Relaxed structures from a DFT study of these cases:
- bis(tert-butylimido)bis(dimethylamido)molybdenum adsorbed on a full inhibitor layer of acetylacetone (enol) (bound by Hacac + OH* → C5H7O2* + H2O; 3.6 per nm²) on amorphous Al2O3 with 7.2 OH per nm²
- the reaction O-H* + Mo(NtBu)2(NMe2)2 → O-Mo(NtBu)2(NMe2)* + HNMe2 (Mo(NtBu)2(NMe2)2 = bis(tert-butylimido)bis(dimethylamido)molybdenum) at a full inhibitor layer of acetylacetone (enol) (bound by Hacac + OH* → C5H7O2* + H2O; 3.6 per nm²) on amorphous Al2O3 with 7.2 OH per nm²
- the reaction [C5H7O2]* + Mo(NtBu)2(NMe2)2 → NMe2* + [C5H7O2]Mo(NtBu)2(NMe2) (Mo(NtBu)2(NMe2)2 = bis(tert-butylimido)bis(dimethylamido)molybdenum) at a full inhibitor layer of acetylacetone (enol) (bound by Hacac + OH* → C5H7O2* + H2O; 3.6 per nm²) on amorphous Al2O3 with 7.2 OH per nm²
- bis(tert-butylimido)bis(dimethylamido)molybdenum adsorbed on a full inhibitor layer of acetylacetone (enol) (bound by Hacac + OH* → C5H7O2* + H2O; 3.6 per nm²), less one molecule per cell, on amorphous Al2O3 with 7.2 OH per nm²
- the reaction O-H* + Mo(NtBu)2(NMe2)2 → O-Mo(NtBu)2(NMe2)* + HNMe2 (Mo(NtBu)2(NMe2)2 = bis(tert-butylimido)bis(dimethylamido)molybdenum) at a full inhibitor layer of acetylacetone (enol) (bound by Hacac + OH* → C5H7O2* + H2O; 3.6 per nm²), less one molecule per cell, on amorphous Al2O3 with 7.2 OH per nm²
- the reaction [C5H7O2]* + Mo(NtBu)2(NMe2)2 → NMe2* + [C5H7O2]Mo(NtBu)2(NMe2)* (Mo(NtBu)2(NMe2)2 = bis(tert-butylimido)bis(dimethylamido)molybdenum) at a full inhibitor layer of acetylacetone (enol) (bound by Hacac + OH* → C5H7O2* + H2O; 3.6 per nm²), less one molecule per cell, on amorphous Al2O3 with 7.2 OH per nm²

They can include metastable forms and reference structures, such as a clean host or a free molecule. Learned potentials proposed many of the starting structures, and made any amorphous part.

A slab (Al36C27H62MoN4O64), relaxed in r2SCAN+rVV10 with the first 52 atoms held:
194
Lattice="10.3634 0 0 -0.0736 10.699 0 0 0 32.5" pbc="T T F"
H 0.559 4.656 6
H 9.607 0.713 6.199
H 5.632 10.403 6.731
O 0.467 5.129 6.829
O 9.748 10.666 6.761
H 9.216 6.821 7.071
O 5.081 10.394 7.52
H 5.85 3.325 7.611
H 1.074 0.032 7.696
O 8.667 6.339 7.703
O 9.895 2.857 7.856
O 7.309 9.059 7.923
O 7.394 1.112 8.008
O 5.21 2.731 8.013
O 2.407 3.369 8.13
Al 9.449 4.684 8.081
Al 1.776 5.05 8.104
O 2.843 6.349 8.106
Al 8.641 10.293 8.097
O 1.708 0.529 8.281
Al 1.059 2.227 8.485
Al 5.694 1.061 8.626
O 7.882 4.029 8.639
O 9.609 8.793 8.656
Al 8.473 2.212 8.85
Al 5.698 9.097 8.78
Al 8.071 7.672 8.858
O 3.776 9.044 9.201
Al 3.864 3.176 9.336
O 0.419 4.942 9.326
O 9.387 0.712 9.424
Al 3.141 7.388 9.432
O 4.031 1.361 9.509
O 6.329 7.542 9.528
Al 2.936 10.63 9.5
O 5.972 10.427 9.972
Al 6.879 4.149 10.114
O 0.801 2.328 10.245
O 5.134 4.168 10.174
Al 10.305 8.272 10.16
O 1.593 7.613 10.329
O 9.011 7.104 10.36
O 7.605 2.534 10.503
O 2.728 4.054 10.619
Al 0.226 0.58 10.739
O 4.096 6.629 10.674
Al 0.954 4.024 10.781
O 1.936 10.629 10.955
O 7.274 5.504 11.122
Al 5.875 6.843 11.183
O 9.971 9.604 11.252
Al 4.009 4.947 11.604
Al 5.892 10.116 11.638
Al 8.885 5.948 11.719
O 10.03 4.567 11.924
Al 8.02 1.829 12.088
Al 2.008 7.265 12.071
O 9.714 1.278 12.213
O 6.42 8.448 12.191
O 4.385 10.488 12.502
O 6.827 0.622 12.553
O 2.499 5.65 12.558
O 5.231 5.982 12.619
O 0.272 7.402 12.614
O 4.546 3.539 12.737
Al 2.54 10.403 12.688
Al 10.099 9.106 12.894
O 2.716 8.542 13.074
O 7.715 3.166 13.187
O 2.352 1.376 13.374
O 8.618 5.924 13.58
O 0.834 10.231 13.581
Al 6.049 3.307 13.747
Al 0.286 1.186 13.771
Al 3.527 2.565 13.819
Al 9.584 4.319 13.781
Al 7.125 8.463 13.871
Al 5.385 0.215 14.006
O 8.879 8.53 14.008
O 0.326 2.94 14.109
Al 2.306 5.315 14.286
Al 5.172 6.122 14.322
Al 10.012 6.989 14.375
O 5.104 1.886 14.488
H 1.204 3.228 14.508
O 0.591 5.485 14.5
O 6.705 9.982 14.692
O 2.709 3.73 14.811
O 6.537 7.125 14.825
O 6.041 4.664 14.873
O 3.517 6.553 14.879
Al 2.889 8.314 14.939
O 9.251 1 14.982
O 4.009 9.882 14.951
O 0.998 8.066 15.14
Al 7.573 5.573 15.342
O 8.731 4.139 15.426
H 0.629 8.802 15.646
Al 7.925 0.049 15.829
H 4.179 9.886 15.908
O 9.101 6.656 16.044
Al 9.131 2.54 16.076
O 7.481 1.738 16.329
O 0.551 2.101 16.532
H 3.053 1.609 16.736
O 3.064 8.48 16.755
H 0.898 5.235 16.916
O 9.094 9.856 16.883
H 6.841 1.973 17.001
H 1.287 6.945 17.043
O 6.797 5.809 17.084
H 3.35 7.652 17.147
C 9.569 6.395 17.243
O 6.489 10.235 17.182
H 3.447 3.733 17.288
H 2.302 0.173 17.414
C 0.654 6.159 17.454
C 2.472 1.243 17.585
C 1.16 1.955 17.642
H 4.443 5.116 17.708
O 8.939 3.076 17.913
H 5.197 2.134 18.133
C 3.714 4.402 18.113
H 0.746 8.921 18.068
C 7.329 6.152 18.176
C 9.077 9.628 18.15
H 6.2 3.584 18.339
C 8.715 6.303 18.318
H 2.82 4.93 18.434
C 6.659 9.914 18.392
H 3.032 1.366 18.512
H 0.856 6.017 18.516
H 4.663 9.245 18.685
C 5.473 2.931 18.841
C 0.039 9.342 18.783
C 0.626 2.394 18.854
C 9.711 2.955 18.915
C 7.929 9.665 18.937
H 5.574 6.95 19.031
H 0.456 10.294 19.13
N 4.287 3.669 19.237
C 5.421 9.816 19.23
H 9.136 6.297 19.314
H 5.081 0.121 19.356
C 6.427 6.349 19.351
H 10.302 8.686 19.648
H 5.957 2.471 19.706
H 6.022 5.396 19.704
H 2.484 7.409 19.694
H 1.218 2.311 19.756
H 8.016 9.419 19.987
H 8.161 3.8 20.115
C 9.179 3.435 20.233
H 6.939 6.843 20.176
H 5.605 9.383 20.212
H 9.814 4.232 20.629
H 3.984 7.517 20.629
C 2.898 7.598 20.687
H 0.384 6.506 20.838
H 9.197 2.626 20.965
H 2.641 8.62 20.978
Mo 3.727 3.851 21.112
H 2.687 0.27 21.204
N 2.691 5.266 21.25
H 4.268 1.062 21.255
C 3.29 1.018 21.74
N 2.645 2.312 21.719
C 2.363 6.592 21.713
C 0.837 6.696 21.812
H 7.625 4.983 22.036
H 0.714 1.553 22.069
N 5.16 3.895 22.128
H 0.542 7.695 22.146
H 7.363 2.435 22.245
H 0.924 3.287 22.392
C 1.407 2.314 22.461
H 0.448 5.964 22.523
H 3.446 0.654 22.768
H 6.537 6.046 22.939
C 7.087 5.104 22.977
H 4.08 6.758 23.011
C 2.995 6.857 23.08
C 6.888 2.607 23.212
C 6.119 3.935 23.197
H 6.202 1.781 23.409
H 2.755 7.865 23.427
H 1.574 2.081 23.524
H 7.816 5.157 23.791
H 2.63 6.136 23.814
H 7.659 2.613 23.986
C 5.384 4.112 24.531
H 4.854 5.065 24.55
H 4.654 3.31 24.662
H 6.089 4.086 25.364

A slab (Al36C15H32O64), relaxed in r2SCAN+rVV10 with the first 52 atoms held:
147
Lattice="10.3634 0 0 -0.0736 10.699 0 0 0 30" pbc="T T F"
H 0.559 4.656 6
H 9.607 0.713 6.199
H 5.632 10.403 6.731
O 0.467 5.129 6.829
O 9.748 10.666 6.761
H 9.216 6.821 7.071
O 5.081 10.394 7.52
H 5.85 3.325 7.611
H 1.074 0.032 7.696
O 8.667 6.339 7.703
O 9.895 2.857 7.856
O 7.309 9.059 7.923
O 7.394 1.112 8.008
O 5.21 2.731 8.013
O 2.407 3.369 8.13
Al 9.449 4.684 8.081
Al 1.776 5.05 8.104
O 2.843 6.349 8.106
Al 8.641 10.293 8.097
O 1.708 0.529 8.281
Al 1.059 2.227 8.485
Al 5.694 1.061 8.626
O 7.882 4.029 8.639
O 9.609 8.793 8.656
Al 8.473 2.212 8.85
Al 5.698 9.097 8.78
Al 8.071 7.672 8.858
O 3.776 9.044 9.201
Al 3.864 3.176 9.336
O 0.419 4.942 9.326
O 9.387 0.712 9.424
Al 3.141 7.388 9.432
O 4.031 1.361 9.509
O 6.329 7.542 9.528
Al 2.936 10.63 9.5
O 5.972 10.427 9.972
Al 6.879 4.149 10.114
O 0.801 2.328 10.245
O 5.134 4.168 10.174
Al 10.305 8.272 10.16
O 1.593 7.613 10.329
O 9.011 7.104 10.36
O 7.605 2.534 10.503
O 2.728 4.054 10.619
Al 0.226 0.58 10.739
O 4.096 6.629 10.674
Al 0.954 4.024 10.781
O 1.936 10.629 10.955
O 7.274 5.504 11.122
Al 5.875 6.843 11.183
O 9.971 9.604 11.252
Al 4.009 4.947 11.604
Al 5.901 10.114 11.639
Al 8.884 5.951 11.722
O 10.025 4.574 11.917
Al 8.028 1.829 12.083
Al 2.003 7.264 12.069
O 9.714 1.264 12.225
O 6.43 8.445 12.194
O 4.392 10.482 12.5
O 6.836 0.622 12.558
O 2.496 5.649 12.552
O 5.228 5.988 12.619
O 0.267 7.399 12.615
O 4.557 3.532 12.722
Al 2.547 10.395 12.686
Al 10.098 9.104 12.894
O 2.718 8.539 13.068
O 7.734 3.164 13.189
O 2.354 1.367 13.38
O 8.616 5.922 13.593
O 0.837 10.225 13.577
Al 6.059 3.287 13.742
Al 0.323 1.196 13.766
Al 3.53 2.567 13.805
Al 9.585 4.313 13.78
Al 7.127 8.449 13.878
Al 5.394 0.211 14.007
O 0.361 2.955 14.032
O 8.883 8.525 14.018
Al 2.306 5.319 14.279
Al 5.171 6.112 14.323
Al 10.014 6.99 14.389
O 5.088 1.88 14.47
H 1.204 3.242 14.489
O 0.591 5.487 14.501
O 6.716 9.971 14.693
O 2.732 3.743 14.798
O 6.047 4.654 14.85
O 6.537 7.115 14.84
O 3.517 6.555 14.872
Al 2.895 8.312 14.933
O 4.015 9.882 14.944
O 9.365 1.019 15.078
O 1.002 8.069 15.14
Al 7.571 5.564 15.332
O 8.74 4.143 15.443
H 0.634 8.825 15.618
Al 7.949 0.06 15.806
H 4.173 9.881 15.903
O 7.356 1.772 16.039
Al 9.054 2.547 16.106
O 9.119 6.636 16.089
O 0.511 2.536 16.616
H 6.652 1.975 16.657
O 3.082 8.492 16.741
O 9.128 9.838 16.829
H 1.004 5.172 16.872
H 3.018 2.861 16.971
H 1.285 6.904 16.971
O 6.823 5.682 17.075
H 3.32 7.657 17.149
H 2.76 1.139 17.181
C 9.618 6.232 17.234
O 6.573 10.335 17.211
C 0.722 6.084 17.41
C 2.58 2.118 17.642
C 1.105 2.339 17.719
H 0.812 8.835 17.926
O 8.666 2.638 17.977
C 9.115 9.462 18.059
C 7.413 5.742 18.186
C 8.8 5.906 18.301
C 6.714 9.786 18.342
H 0.968 5.964 18.465
H 4.682 9.203 18.533
H 3.053 2.136 18.623
C 0.088 9.18 18.665
C 7.96 9.37 18.83
C 0.425 2.306 18.946
C 9.407 2.464 19.002
H 0.473 10.128 19.057
C 5.468 9.633 19.161
H 9.268 5.724 19.259
H 6.051 4.629 19.379
C 6.552 5.599 19.403
H 5.768 6.359 19.357
H 0.02 8.475 19.494
H 5.12 10.626 19.461
H 8.033 8.967 19.83
H 0.981 2.153 19.859
H 5.626 9.03 20.054
H 7.995 1.565 20.301
C 8.689 2.41 20.317
H 7.112 5.709 20.33
H 8.094 3.316 20.45
H 9.373 2.292 21.157

A slab (Al36C15H32O64), relaxed in r2SCAN+rVV10 with the first 52 atoms held:
147
Lattice="10.3634 0 0 -0.0736 10.699 0 0 0 30" pbc="T T F"
H 0.559 4.656 6
H 9.607 0.713 6.199
H 5.632 10.403 6.731
O 0.467 5.129 6.829
O 9.748 10.666 6.761
H 9.216 6.821 7.071
O 5.081 10.394 7.52
H 5.85 3.325 7.611
H 1.074 0.032 7.696
O 8.667 6.339 7.703
O 9.895 2.857 7.856
O 7.309 9.059 7.923
O 7.394 1.112 8.008
O 5.21 2.731 8.013
O 2.407 3.369 8.13
Al 9.449 4.684 8.081
Al 1.776 5.05 8.104
O 2.843 6.349 8.106
Al 8.641 10.293 8.097
O 1.708 0.529 8.281
Al 1.059 2.227 8.485
Al 5.694 1.061 8.626
O 7.882 4.029 8.639
O 9.609 8.793 8.656
Al 8.473 2.212 8.85
Al 5.698 9.097 8.78
Al 8.071 7.672 8.858
O 3.776 9.044 9.201
Al 3.864 3.176 9.336
O 0.419 4.942 9.326
O 9.387 0.712 9.424
Al 3.141 7.388 9.432
O 4.031 1.361 9.509
O 6.329 7.542 9.528
Al 2.936 10.63 9.5
O 5.972 10.427 9.972
Al 6.879 4.149 10.114
O 0.801 2.328 10.245
O 5.134 4.168 10.174
Al 10.305 8.272 10.16
O 1.593 7.613 10.329
O 9.011 7.104 10.36
O 7.605 2.534 10.503
O 2.728 4.054 10.619
Al 0.226 0.58 10.739
O 4.096 6.629 10.674
Al 0.954 4.024 10.781
O 1.936 10.629 10.955
O 7.274 5.504 11.122
Al 5.875 6.843 11.183
O 9.971 9.604 11.252
Al 4.009 4.947 11.604
Al 5.901 10.114 11.639
Al 8.884 5.951 11.721
O 10.024 4.574 11.916
Al 8.028 1.83 12.084
Al 2.003 7.263 12.069
O 9.713 1.264 12.224
O 6.43 8.445 12.194
O 4.392 10.483 12.499
O 6.834 0.624 12.557
O 2.496 5.649 12.552
O 5.228 5.988 12.619
O 0.267 7.399 12.615
O 4.557 3.533 12.721
Al 2.547 10.396 12.686
Al 10.098 9.104 12.894
O 2.717 8.54 13.068
O 7.734 3.164 13.189
O 2.355 1.368 13.38
O 8.616 5.921 13.593
O 0.836 10.226 13.578
Al 6.058 3.29 13.741
Al 0.319 1.195 13.767
Al 3.531 2.567 13.805
Al 9.584 4.312 13.779
Al 7.127 8.45 13.877
Al 5.395 0.213 14.005
O 0.359 2.954 14.032
O 8.882 8.524 14.017
Al 2.306 5.319 14.279
Al 5.17 6.114 14.323
Al 10.014 6.989 14.387
O 5.091 1.881 14.47
H 1.204 3.24 14.487
O 0.59 5.485 14.497
O 6.717 9.973 14.691
O 2.732 3.743 14.798
O 6.047 4.656 14.85
O 6.537 7.116 14.839
O 3.516 6.556 14.871
Al 2.895 8.314 14.932
O 4.018 9.882 14.941
O 9.354 1.02 15.072
O 1.002 8.066 15.139
Al 7.572 5.565 15.331
O 8.74 4.142 15.443
H 0.634 8.817 15.625
Al 7.947 0.056 15.809
H 4.177 9.879 15.9
O 7.362 1.767 16.07
Al 9.056 2.546 16.109
O 9.119 6.636 16.086
O 0.516 2.504 16.607
H 6.662 1.973 16.69
O 3.082 8.497 16.74
O 9.128 9.835 16.83
H 3.034 2.78 16.949
H 0.991 5.162 16.864
H 1.288 6.891 16.971
O 6.823 5.689 17.075
H 2.73 1.065 17.163
C 9.616 6.238 17.235
H 3.308 7.661 17.152
O 6.569 10.316 17.209
C 0.719 6.074 17.408
C 2.582 2.048 17.624
C 1.114 2.31 17.71
H 0.81 8.825 17.926
O 8.685 2.688 17.98
C 9.119 9.47 18.063
C 7.409 5.767 18.188
C 8.796 5.931 18.305
C 6.717 9.788 18.349
H 0.966 5.947 18.461
H 3.063 2.056 18.601
H 4.694 9.18 18.552
C 0.095 9.188 18.665
C 7.968 9.39 18.841
C 0.441 2.323 18.941
C 9.428 2.519 19.003
H 0.491 10.14 19.039
C 5.473 9.635 19.17
H 9.261 5.762 19.266
H 5.75 6.387 19.342
H 6.056 4.659 19.393
C 6.542 5.637 19.402
H 5.108 10.628 19.446
H 0.027 8.497 19.504
H 8.045 9.001 19.847
H 0.998 2.168 19.854
H 5.638 9.055 20.077
H 7.999 1.699 20.336
C 8.718 2.522 20.324
H 7.097 5.768 20.33
H 8.148 3.448 20.426
H 9.4 2.417 21.165

A slab (Al36C15H32O64), relaxed in r2SCAN+rVV10 with the first 52 atoms held:
147
Lattice="10.3634 0 0 -0.0736 10.699 0 0 0 30" pbc="T T F"
H 0.559 4.656 6
H 9.607 0.713 6.199
H 5.632 10.403 6.731
O 0.467 5.129 6.829
O 9.748 10.666 6.761
H 9.216 6.821 7.071
O 5.081 10.394 7.52
H 5.85 3.325 7.611
H 1.074 0.032 7.696
O 8.667 6.339 7.703
O 9.895 2.857 7.856
O 7.309 9.059 7.923
O 7.394 1.112 8.008
O 5.21 2.731 8.013
O 2.407 3.369 8.13
Al 9.449 4.684 8.081
Al 1.776 5.05 8.104
O 2.843 6.349 8.106
Al 8.641 10.293 8.097
O 1.708 0.529 8.281
Al 1.059 2.227 8.485
Al 5.694 1.061 8.626
O 7.882 4.029 8.639
O 9.609 8.793 8.656
Al 8.473 2.212 8.85
Al 5.698 9.097 8.78
Al 8.071 7.672 8.858
O 3.776 9.044 9.201
Al 3.864 3.176 9.336
O 0.419 4.942 9.326
O 9.387 0.712 9.424
Al 3.141 7.388 9.432
O 4.031 1.361 9.509
O 6.329 7.542 9.528
Al 2.936 10.63 9.5
O 5.972 10.427 9.972
Al 6.879 4.149 10.114
O 0.801 2.328 10.245
O 5.134 4.168 10.174
Al 10.305 8.272 10.16
O 1.593 7.613 10.329
O 9.011 7.104 10.36
O 7.605 2.534 10.503
O 2.728 4.054 10.619
Al 0.226 0.58 10.739
O 4.096 6.629 10.674
Al 0.954 4.024 10.781
O 1.936 10.629 10.955
O 7.274 5.504 11.122
Al 5.875 6.843 11.183
O 9.971 9.604 11.252
Al 4.009 4.947 11.604
Al 5.901 10.115 11.639
Al 8.885 5.951 11.722
O 10.024 4.573 11.917
Al 8.028 1.83 12.084
Al 2.003 7.263 12.069
O 9.714 1.264 12.225
O 6.429 8.445 12.193
O 4.391 10.482 12.499
O 6.834 0.625 12.556
O 2.495 5.648 12.551
O 5.228 5.988 12.619
O 0.266 7.398 12.615
O 4.557 3.532 12.722
Al 2.546 10.395 12.686
Al 10.097 9.103 12.894
O 2.717 8.539 13.068
O 7.736 3.165 13.19
O 2.353 1.367 13.379
O 8.614 5.92 13.593
O 0.836 10.225 13.579
Al 6.059 3.288 13.743
Al 0.319 1.194 13.768
Al 3.529 2.566 13.804
Al 9.58 4.309 13.779
Al 7.127 8.449 13.877
Al 5.392 0.212 14.006
O 0.357 2.953 14.036
O 8.882 8.523 14.017
Al 2.305 5.318 14.279
Al 5.17 6.113 14.323
Al 10.013 6.988 14.388
O 5.088 1.88 14.47
H 1.202 3.24 14.49
O 0.589 5.485 14.498
O 6.716 9.972 14.689
O 2.73 3.742 14.797
O 6.536 7.116 14.839
O 6.047 4.655 14.85
O 3.516 6.554 14.871
Al 2.895 8.313 14.934
O 4.014 9.882 14.942
O 9.356 1.017 15.075
O 1.002 8.066 15.14
Al 7.572 5.565 15.332
O 8.739 4.142 15.444
H 0.635 8.821 15.62
Al 7.941 0.061 15.808
H 4.173 9.882 15.901
O 7.358 1.773 16.054
Al 9.056 2.545 16.108
O 9.118 6.637 16.085
O 0.513 2.514 16.613
H 6.657 1.981 16.673
O 3.083 8.491 16.741
O 9.106 9.838 16.838
H 0.992 5.167 16.865
H 3.026 2.869 16.966
H 1.288 6.895 16.974
O 6.821 5.692 17.076
H 3.319 7.656 17.147
H 2.763 1.15 17.197
C 9.615 6.24 17.235
O 6.547 10.333 17.202
C 0.718 6.078 17.409
C 2.587 2.134 17.647
C 1.113 2.363 17.722
H 0.767 8.801 17.946
O 8.673 2.667 17.976
C 9.086 9.471 18.071
C 7.406 5.778 18.188
C 8.794 5.938 18.305
C 6.684 9.803 18.342
H 0.963 5.95 18.463
H 4.66 9.193 18.536
H 3.06 2.166 18.627
C 0.057 9.183 18.68
C 7.929 9.395 18.84
C 0.437 2.388 18.951
C 9.418 2.542 19.006
H 0.464 10.135 19.04
C 5.435 9.656 19.156
H 9.258 5.769 19.267
H 6.004 4.72 19.39
C 6.539 5.672 19.404
H 5.785 6.461 19.354
H 5.066 10.652 19.418
H -0.02 8.503 19.528
H 7.999 9.003 19.846
H 0.995 2.272 19.868
H 5.594 9.085 20.069
C 8.704 2.536 20.323
H 7.103 5.77 20.331
H 8.077 1.642 20.375
H 8.038 3.398 20.382
H 9.39 2.54 21.168

A slab (Al36C27H62MoN4O64), relaxed in r2SCAN+rVV10 with the first 52 atoms held:
194
Lattice="10.3634 0 0 -0.0736 10.699 0 0 0 32.5" pbc="T T F"
H 0.559 4.656 6
H 9.607 0.713 6.199
H 5.632 10.403 6.731
O 0.467 5.129 6.829
O 9.748 10.666 6.761
H 9.216 6.821 7.071
O 5.081 10.394 7.52
H 5.85 3.325 7.611
H 1.074 0.032 7.696
O 8.667 6.339 7.703
O 9.895 2.857 7.856
O 7.309 9.059 7.923
O 7.394 1.112 8.008
O 5.21 2.731 8.013
O 2.407 3.369 8.13
Al 9.449 4.684 8.081
Al 1.776 5.05 8.104
O 2.843 6.349 8.106
Al 8.641 10.293 8.097
O 1.708 0.529 8.281
Al 1.059 2.227 8.485
Al 5.694 1.061 8.626
O 7.882 4.029 8.639
O 9.609 8.793 8.656
Al 8.473 2.212 8.85
Al 5.698 9.097 8.78
Al 8.071 7.672 8.858
O 3.776 9.044 9.201
Al 3.864 3.176 9.336
O 0.419 4.942 9.326
O 9.387 0.712 9.424
Al 3.141 7.388 9.432
O 4.031 1.361 9.509
O 6.329 7.542 9.528
Al 2.936 10.63 9.5
O 5.972 10.427 9.972
Al 6.879 4.149 10.114
O 0.801 2.328 10.245
O 5.134 4.168 10.174
Al 10.305 8.272 10.16
O 1.593 7.613 10.329
O 9.011 7.104 10.36
O 7.605 2.534 10.503
O 2.728 4.054 10.619
Al 0.226 0.58 10.739
O 4.096 6.629 10.674
Al 0.954 4.024 10.781
O 1.936 10.629 10.955
O 7.274 5.504 11.122
Al 5.875 6.843 11.183
O 9.971 9.604 11.252
Al 4.009 4.947 11.604
Al 8.875 5.962 11.736
Al 5.928 10.103 11.653
O 10.039 4.608 11.919
Al 8.047 1.805 12.081
Al 2.008 7.293 12.082
O 9.747 1.25 12.223
O 6.448 8.443 12.237
O 2.499 5.66 12.549
O 6.936 0.528 12.594
O 5.232 5.97 12.608
O 4.434 10.495 12.56
O 4.564 3.491 12.693
O 0.262 7.439 12.675
Al 2.571 10.316 12.665
O 2.753 8.574 12.939
Al 10.046 9.127 12.881
O 7.701 3.109 13.181
O 2.373 1.29 13.405
O 8.651 5.949 13.609
Al 0.395 1.215 13.742
Al 6.053 3.278 13.722
O 0.809 10.181 13.65
Al 3.542 2.529 13.766
Al 9.685 4.374 13.787
O 0.442 2.99 13.919
Al 7.13 8.479 13.939
Al 5.37 0.173 14.065
O 8.885 8.603 14.087
Al 2.344 5.332 14.268
Al 5.214 6.112 14.307
H 1.287 3.257 14.398
O 5.098 1.849 14.484
O 0.641 5.529 14.546
Al 10.077 7.047 14.46
O 2.756 3.733 14.732
O 6.085 4.653 14.798
H 1.043 9.042 14.79
O 3.572 6.521 14.893
O 6.543 7.128 14.858
O 6.668 10.001 14.853
O 9.387 1.063 14.988
O 1.169 8.149 15.219
O 4.026 9.67 15.159
Al 7.614 5.547 15.315
O 8.815 4.126 15.395
Al 2.995 8.115 15.496
Al 8.041 0.19 15.676
H 4.421 9.767 16.037
O 9.1 6.689 16.068
Al 9.204 2.591 16.159
O 7.563 1.753 16.436
O 0.682 2.235 16.371
H 2.836 0.816 16.498
H 3.321 2.502 16.471
H 0.898 5.303 16.91
H 3.805 5.677 16.909
H 0.485 10.175 16.937
O 6.848 5.531 17.018
C 2.853 1.735 17.093
H 1.26 7.005 17.142
O 3.222 8 17.239
O 8.288 10.019 17.183
C 9.55 6.385 17.272
H 7.228 1.721 17.369
C 1.463 2.173 17.379
H 5.421 8.899 17.442
H 2.678 4.464 17.531
C 0.629 6.193 17.491
H 5.638 10.681 17.574
C 3.611 5.006 17.734
H 4.419 4.258 17.756
H 0.183 8.719 17.859
C 0.157 9.807 17.914
H 3.444 1.619 17.995
O 9.225 3.109 17.978
C 5.407 9.759 18.114
H 3.4 10.089 18.09
C 9.128 10.284 18.145
C 7.398 5.622 18.151
C 8.704 6.096 18.318
H 0.849 6.021 18.541
C 1.044 2.518 18.657
H 0.849 10.125 18.69
N 4.1 9.857 18.789
C 10.122 3.012 18.878
H 6.186 9.614 18.857
O 6.905 1.498 18.967
N 3.553 5.737 18.972
H 6.472 4.015 19.14
Mo 3.439 7.735 19.23
C 8.882 0.208 19.337
C 6.645 5.083 19.309
H 9.16 5.963 19.284
H 5.66 5.569 19.357
H 4.666 1.104 19.496
H 1.74 2.462 19.481
C 7.741 0.981 19.729
C 4.188 0.184 19.837
H 3.901 3.934 19.999
N 1.863 7.986 19.999
H 9.659 0.149 20.089
C 3.32 4.866 20.095
H 3.168 0.378 20.164
H 2.258 4.578 20.177
H 7.187 5.223 20.241
C 9.783 3.492 20.257
H 8.715 3.661 20.356
H 9.658 8.566 20.391
H 10.313 4.431 20.452
H 7.211 7.504 20.455
N 4.541 7.763 20.622
H 4.684 10.501 20.679
H 6.854 9.199 20.76
H 9.875 6.898 20.934
H 10.125 2.779 21.008
H 3.596 5.35 21.029
H 1.118 10.309 21.107
C 7.559 1.22 21.214
C 10.094 7.941 21.169
C 6.859 8.207 21.21
C 1.235 8.15 21.3
H 7.196 2.234 21.386
H 6.79 0.536 21.58
H 5.787 5.664 21.705
C 5.472 7.827 21.72
H 8.463 1.034 21.792
C 1.501 9.57 21.816
H 2.569 9.734 21.943
H 1.49 6.117 21.996
H 7.569 8.22 22.037
H 9.612 8.176 22.12
C 1.759 7.127 22.311
C 5.554 6.452 22.415
H 2.841 7.184 22.382
H 5.004 9.859 22.416
C 5.053 8.841 22.803
H 1.004 9.727 22.777
H 4.613 6.204 22.907
H 6.337 6.48 23.178
H 4.083 8.593 23.229
H 1.321 7.311 23.296
H 5.791 8.83 23.609
